Relaxed surfaces of LuIr7 (Fm-3m)

Miller indices refer to the conventional cell with roughly a = 7.9 Å. A slab's termination, or an adsorbate's site, needn't be the most stable one. Unless it was free, the lattice is the bulk crystal's, which may come from another functional.

A (111) slab (14 Ir and 2 Lu atoms), relaxed in RPBE with the first 8 atoms held:
16
Lattice="5.5931 0 0 -2.7965 4.8437 0 0 0 22.0901" pbc="T T F"
Ir 0 1.595 6.408
Ir -1.415 4.046 6.408
Ir 1.415 4.046 6.408
Ir 2.797 1.615 6.499
Ir 1.398 0.807 8.653
Ir 4.195 0.807 8.653
Lu 0 3.229 8.653
Ir 2.797 3.229 8.653
Ir 0 0 10.894
Ir 2.797 0.045 10.939
Ir 1.437 2.399 10.939
Ir 4.156 2.399 10.939
Ir 0 1.587 13.078
Ir -1.422 4.05 13.078
Ir 1.422 4.05 13.078
Lu 2.797 1.615 13.642

A (111) slab (14 Ir and 2 Lu atoms), relaxed in RPBE with the first 8 atoms held:
16
Lattice="5.5931 0 0 -2.7965 4.8437 0 0 0 22.0901" pbc="T T F"
Lu 2.797 1.615 5.961
Ir 0 1.588 6.492
Ir -1.421 4.05 6.492
Ir 1.421 4.05 6.492
Ir 0 0 8.653
Ir 2.797 0 8.653
Ir -1.398 2.422 8.653
Ir 1.398 2.422 8.653
Ir 1.397 0.807 10.908
Ir 4.196 0.807 10.908
Ir 2.797 3.231 10.908
Lu 0 3.229 10.961
Ir 2.797 1.615 13.071
Ir 0 1.587 13.175
Ir -1.422 4.05 13.175
Ir 1.422 4.05 13.175

A (111) slab with H2O added as an adsorbate (2 H, 42 Ir, 6 Lu and 1 O atoms), relaxed in RPBE with the first 24 atoms held:
51
Lattice="0 9.6875 0 -8.3896 4.8437 0 0 0 22.0901" pbc="T T F"
Ir 0 1.595 6.408
Ir -7.008 4.046 6.408
Ir -4.178 4.046 6.408
Ir -1.415 4.046 6.408
Ir -2.797 6.439 6.408
Ir -6.974 8.89 6.408
Ir -4.212 8.89 6.408
Ir -1.381 8.89 6.408
Ir -5.593 11.283 6.408
Ir -2.797 1.615 6.499
Ir -5.593 6.458 6.499
Ir 0 6.458 6.499
Ir -1.398 0.807 8.653
Lu -5.593 3.229 8.653
Ir -2.797 3.229 8.653
Lu 0 3.229 8.653
Ir -6.991 5.651 8.653
Ir -4.195 5.651 8.653
Ir -1.398 5.651 8.653
Ir -5.593 8.073 8.653
Lu -2.797 8.073 8.653
Ir 0 8.073 8.653
Ir -6.991 10.495 8.653
Ir -4.195 10.495 8.653
Ir -4.157 2.4 10.941
Ir -1.438 2.402 10.941
Ir -8.389 4.844 10.9
Ir -2.798 4.845 10.898
Ir -5.592 4.894 10.942
Ir 0 4.888 10.941
Ir -6.948 7.241 10.942
Ir -4.239 7.24 10.942
Ir -1.359 7.244 10.94
Ir -5.593 9.686 10.898
Ir -2.796 9.732 10.94
Ir -7.028 12.085 10.941
Ir -7.008 4.062 13.076
Ir -4.179 4.063 13.077
Ir -1.424 4.052 13.081
Ir -8.376 6.431 13.076
Ir -2.803 6.43 13.077
Ir -6.961 8.881 13.077
Ir -4.222 8.889 13.077
Ir -1.373 8.895 13.08
Ir -5.592 11.272 13.081
Lu -2.795 1.617 13.613
Lu -8.387 11.302 13.613
Lu -5.594 6.458 13.794
H -4.03 6.473 16.088
O -4.94 6.836 16.1
H -4.799 7.805 16.088

A (111) slab with H2O added as an adsorbate (2 H, 42 Ir, 6 Lu and 1 O atoms), relaxed in RPBE with the first 24 atoms held:
51
Lattice="0 9.6875 0 -8.3896 4.8437 0 0 0 22.0901" pbc="T T F"
Lu -2.797 1.615 5.961
Lu -5.593 6.458 5.961
Lu 0 6.458 5.961
Ir 0 1.588 6.492
Ir -7.014 4.05 6.492
Ir -4.172 4.05 6.492
Ir -1.421 4.05 6.492
Ir -2.797 6.432 6.492
Ir -6.969 8.893 6.492
Ir -4.217 8.893 6.492
Ir -1.376 8.893 6.492
Ir -5.593 11.276 6.492
Ir 0 0 8.653
Ir -4.195 2.422 8.653
Ir -1.398 2.422 8.653
Ir -5.593 4.844 8.653
Ir -2.797 4.844 8.653
Ir 0 4.844 8.653
Ir -6.991 7.266 8.653
Ir -4.195 7.266 8.653
Ir -1.398 7.266 8.653
Ir -5.593 9.687 8.653
Ir -2.797 9.687 8.653
Ir -6.991 12.109 8.653
Ir -2.8 3.231 10.901
Ir -1.398 5.649 10.909
Ir -6.992 5.653 10.909
Ir -4.195 5.651 10.905
Ir -5.603 8.074 10.927
Ir 0 8.071 10.908
Ir -6.995 10.483 10.929
Ir -4.197 10.494 10.908
Ir -1.398 10.491 10.901
Lu 0 3.229 10.979
Lu -2.8 8.072 10.957
Lu -5.596 12.914 10.957
Ir -2.789 1.619 13.074
Ir -5.585 6.445 13.075
Ir -0.006 6.47 13.075
Ir -0.011 1.554 13.168
Ir -7.014 4.056 13.174
Ir -4.169 4.055 13.17
Ir -1.455 4.058 13.169
Ir -2.792 6.43 13.174
Ir -6.922 8.928 13.203
Ir -4.198 8.902 13.176
Ir -1.371 8.894 13.172
Ir -5.573 11.287 13.174
H -7.991 8.433 15.746
O -7.079 8.774 15.681
H -6.519 7.989 15.828

A (111) slab with NH3 added as an adsorbate (3 H, 42 Ir, 6 Lu and 1 N atoms), relaxed in RPBE with the first 24 atoms held:
52
Lattice="0 9.6875 0 -8.3896 4.8437 0 0 0 22.0901" pbc="T T F"
Ir 0 1.595 6.408
Ir -7.008 4.046 6.408
Ir -4.178 4.046 6.408
Ir -1.415 4.046 6.408
Ir -2.797 6.439 6.408
Ir -6.974 8.89 6.408
Ir -4.212 8.89 6.408
Ir -1.381 8.89 6.408
Ir -5.593 11.283 6.408
Ir -2.797 1.615 6.499
Ir -5.593 6.458 6.499
Ir 0 6.458 6.499
Ir -1.398 0.807 8.653
Lu -5.593 3.229 8.653
Ir -2.797 3.229 8.653
Lu 0 3.229 8.653
Ir -6.991 5.651 8.653
Ir -4.195 5.651 8.653
Ir -1.398 5.651 8.653
Ir -5.593 8.073 8.653
Lu -2.797 8.073 8.653
Ir 0 8.073 8.653
Ir -6.991 10.495 8.653
Ir -4.195 10.495 8.653
Ir -1.436 2.401 10.94
Ir -8.388 4.845 10.9
Ir -2.798 4.844 10.9
Ir -5.593 4.894 10.941
Ir -0.001 4.887 10.94
Ir -6.947 7.24 10.941
Ir -4.239 7.24 10.941
Ir -1.36 7.245 10.94
Ir -5.593 9.686 10.9
Ir -2.795 9.731 10.94
Ir -7.028 12.087 10.94
Ir -4.158 12.087 10.94
Ir -7.007 4.062 13.077
Ir -4.179 4.062 13.077
Ir -1.425 4.052 13.082
Ir -8.376 6.432 13.077
Ir -2.81 6.432 13.077
Ir -6.962 8.881 13.077
Ir -4.224 8.882 13.076
Ir -1.372 8.896 13.082
Ir -5.593 11.271 13.082
Lu -2.797 1.615 13.596
Lu 0 6.458 13.597
Lu -5.593 6.458 13.8
N -5.605 6.466 16.264
H -5.388 5.541 16.645
H -6.521 6.742 16.628
H -4.915 7.123 16.64

A (111) slab with NH3 added as an adsorbate (3 H, 42 Ir, 6 Lu and 1 N atoms), relaxed in RPBE with the first 24 atoms held:
52
Lattice="0 9.6875 0 -8.3896 4.8437 0 0 0 22.0901" pbc="T T F"
Lu -2.797 1.615 5.961
Lu -5.593 6.458 5.961
Lu 0 6.458 5.961
Ir 0 1.588 6.492
Ir -7.014 4.05 6.492
Ir -4.172 4.05 6.492
Ir -1.421 4.05 6.492
Ir -2.797 6.432 6.492
Ir -6.969 8.893 6.492
Ir -4.217 8.893 6.492
Ir -1.376 8.893 6.492
Ir -5.593 11.276 6.492
Ir 0 0 8.653
Ir -4.195 2.422 8.653
Ir -1.398 2.422 8.653
Ir -5.593 4.844 8.653
Ir -2.797 4.844 8.653
Ir 0 4.844 8.653
Ir -6.991 7.266 8.653
Ir -4.195 7.266 8.653
Ir -1.398 7.266 8.653
Ir -5.593 9.687 8.653
Ir -2.797 9.687 8.653
Ir -6.991 12.109 8.653
Ir -2.795 3.222 10.907
Ir -6.998 5.647 10.906
Ir -4.194 5.647 10.898
Ir -1.401 5.653 10.908
Ir -5.597 8.075 10.898
Ir -0.014 8.076 10.939
Ir -6.997 10.499 10.907
Ir -4.194 10.491 10.908
Ir -1.403 10.481 10.939
Lu -0.004 3.226 10.954
Lu -2.794 8.074 10.989
Lu -5.598 12.915 10.954
Ir -2.808 1.632 13.074
Ir -5.584 6.464 13.073
Ir -8.38 11.283 13.074
Ir -4.174 4.046 13.172
Ir -6.979 4.062 13.18
Ir -1.416 4.053 13.176
Ir -2.815 6.382 13.164
Ir -8.362 6.457 13.18
Ir -6.973 8.894 13.172
Ir -4.27 8.903 13.164
Ir -5.587 11.279 13.176
Ir -1.313 8.929 13.253
N -1.507 8.818 15.444
H -2.363 8.323 15.703
H -0.704 8.32 15.835
H -1.536 9.761 15.835
